Relaxed crystal structures

SiO2 (C2/c), relaxed in PBE:
{"group": "C2/c", "cell": {"a": 14.087, "b": 5.051, "c": 8.93, "beta": 128.9}, "sites": [["Si", "4e", 0, 0.0213, 0.25], ["Si", "8f", 0.1671, 0.2305, 0.1582], ["O", "8f", 0.0702, 0.2095, 0.1998], ["O", "8f", 0.0991, 0.1655, 0.9333], ["O", "8f", 0.2176, 0.4675, 0.7004]]}

SiO2 (P63/mmc), relaxed in PBE:
{"group": "P6_3/mmc", "cell": {"a": 5.276, "c": 8.612}, "sites": [["Si", "4f", "1/3", "2/3", 0.0624], ["O", "2c", "1/3", "2/3", 0.25], ["O", "6g", 0.5, 0, 0]]}

SiO2 (I-4m2), relaxed in PBE:
{"group": "I-4m2", "cell": {"a": 7.244, "c": 12.216}, "sites": [["Si", "2a", 0, 0, 0], ["Si", "8i", 0.2058, 0, 0.2121], ["O", "8i", 0.1827, 0, 0.0787], ["O", "4e", 0, 0, 0.2671], ["O", "8h", 0.3159, 0.8159, 0.25]]}

H2Si2O3 (P321), relaxed in PBE:
{"group": "P321", "cell": {"a": 5.136, "c": 5.576}, "sites": [["Si", "2d", "1/3", "2/3", 0.0979], ["H", "2d", "1/3", "2/3", 0.363], ["O", "3e", 0.4205, 0, 0]]}

Si4B2O11 (I-4m2), relaxed in PBE:
{"group": "I-4m2", "cell": {"a": 7.231, "c": 16.241}, "sites": [["O", "2a", 0, 0, 0], ["B", "4e", 0, 0, 0.0829], ["Si", "8i", 0.202, 0, 0.2243], ["O", "8i", 0.1671, 0, 0.1244], ["O", "4e", 0, 0, 0.2697], ["O", "8h", 0.3156, 0.8156, 0.25]]}

Si4B2O11 (P-4m2), relaxed in PBE:
{"group": "P-4m2", "cell": {"a": 6.857, "c": 8.634}, "sites": [["O", "1d", 0, 0, 0.5], ["B", "2e", 0, 0, 0.3437], ["Si", "4j", 0.2663, 0, 0.0933], ["O", "4j", 0.177, 0, 0.2684], ["O", "4h", 0.1951, 0.1951, 0], ["O", "2g", 0.5, 0, 0.107]]}

SiO2 (P-4m2), relaxed in PBE:
{"group": "P-4m2", "cell": {"a": 6.961, "c": 6.472}, "sites": [["Si", "1d", 0, 0, 0.5], ["Si", "4j", 0.2692, 0, 0.1193], ["O", "4j", 0.1926, 0, 0.3571], ["O", "4h", 0.1921, 0.1921, 0], ["O", "2g", 0.5, 0, 0.1205]]}

HSi3O5F (Pm), relaxed in PBE:
{"group": "Pm", "cell": {"a": 7.247, "b": 9.03, "c": 7.226, "beta": 90.14}, "sites": [["Si", "2c", 0, 0.2491, 0], ["O", "2c", 0.1854, 0.1476, -0.0012], ["O", "2c", 0.8152, 0.1479, -0.0018], ["O", "2c", -0.002, 0.3519, 0.186], ["O", "2c", -0.002, 0.3519, 0.8151], ["Si", "1a", 0.2882, 0, 0.0794], ["Si", "1a", 0.7133, 0, 0.0791], ["O", "1a", 0.5005, 0, 0.0061], ["H", "1a", 0.2833, 0, 0.2843], ["H", "1a", 0.7205, 0, 0.2839], ["Si", "1b", 0.0755, 0.5, 0.2858], ["Si", "1b", 0.0759, 0.5, 0.7159], ["O", "1b", 0.014, 0.5, 0.5007], ["F", "1b", 0.2956, 0.5, 0.2735], ["F", "1b", 0.2957, 0.5, 0.729]]}

Si4B2O9F4 (P1), relaxed in PBE:
{"group": "P1", "cell": {"a": 8.846, "b": 9.855, "c": 9.307, "alpha": 118.53, "beta": 104.04, "gamma": 115.91}, "sites": [["Si", "1a", 0.039, -0.187, -0.067], ["Si", "1a", -0.001, 0.2914, -0.1805], ["Si", "1a", -0.2023, 0.0083, 0.3623], ["Si", "1a", 0.3447, -0.2579, 0.0301], ["B", "1a", 0.0429, 0.0815, -0.0714], ["B", "1a", -0.0457, 0.0322, 0.1389], ["O", "1a", 0.0777, -0.0534, -0.1318], ["O", "1a", -0.0252, -0.1124, 0.0878], ["O", "1a", -0.0105, 0.1255, 0.063], ["O", "1a", 0.0622, 0.1716, -0.148], ["O", "1a", -0.1011, 0.0882, 0.2672], ["O", "1a", 0.1958, 0.5312, -0.0226], ["O", "1a", -0.0832, 0.2012, 0.5943], ["O", "1a", 0.2405, -0.1566, 0.0349], ["O", "1a", 0.5573, -0.0989, 0.2459], ["F", "1a", -0.177, 0.2636, -0.1481], ["F", "1a", -0.1859, -0.1529, 0.3444], ["F", "1a", -0.144, -0.4212, -0.2586], ["F", "1a", 0.3921, -0.3006, -0.1344]]}

Si2O3F2 (P321), relaxed in PBE:
{"group": "P321", "cell": {"a": 5.145, "c": 5.289}, "sites": [["Si", "2d", "1/3", "2/3", 0.0957], ["F", "2d", "1/3", "2/3", 0.3965], ["O", "3e", 0.423, 0, 0]]}

H4Si4B2O9 (P1), relaxed in PBE:
{"group": "P1", "cell": {"a": 8.569, "b": 9.82, "c": 9.251, "alpha": 118.9, "beta": 105.61, "gamma": 112.89}, "sites": [["Si", "1a", 0.039, -0.187, -0.067], ["Si", "1a", 0.0181, 0.315, -0.1596], ["Si", "1a", -0.1701, 0.0323, 0.385], ["Si", "1a", 0.3652, -0.2559, 0.0362], ["B", "1a", 0.0541, 0.0912, -0.0648], ["B", "1a", -0.0346, 0.0511, 0.1502], ["O", "1a", 0.0803, -0.0525, -0.1311], ["O", "1a", -0.0231, -0.1016, 0.0927], ["O", "1a", 0.0035, 0.1429, 0.0739], ["O", "1a", 0.0777, 0.1822, -0.1399], ["O", "1a", -0.086, 0.1151, 0.2831], ["O", "1a", 0.2272, 0.5417, -0.0067], ["O", "1a", -0.0745, 0.2258, 0.6102], ["O", "1a", 0.2465, -0.1587, 0.0418], ["O", "1a", 0.5797, -0.0992, 0.2562], ["H", "1a", -0.1352, 0.3097, -0.1134], ["H", "1a", -0.1086, -0.0865, 0.3925], ["H", "1a", -0.1322, -0.3973, -0.2446], ["H", "1a", 0.4051, -0.2968, -0.1205]]}
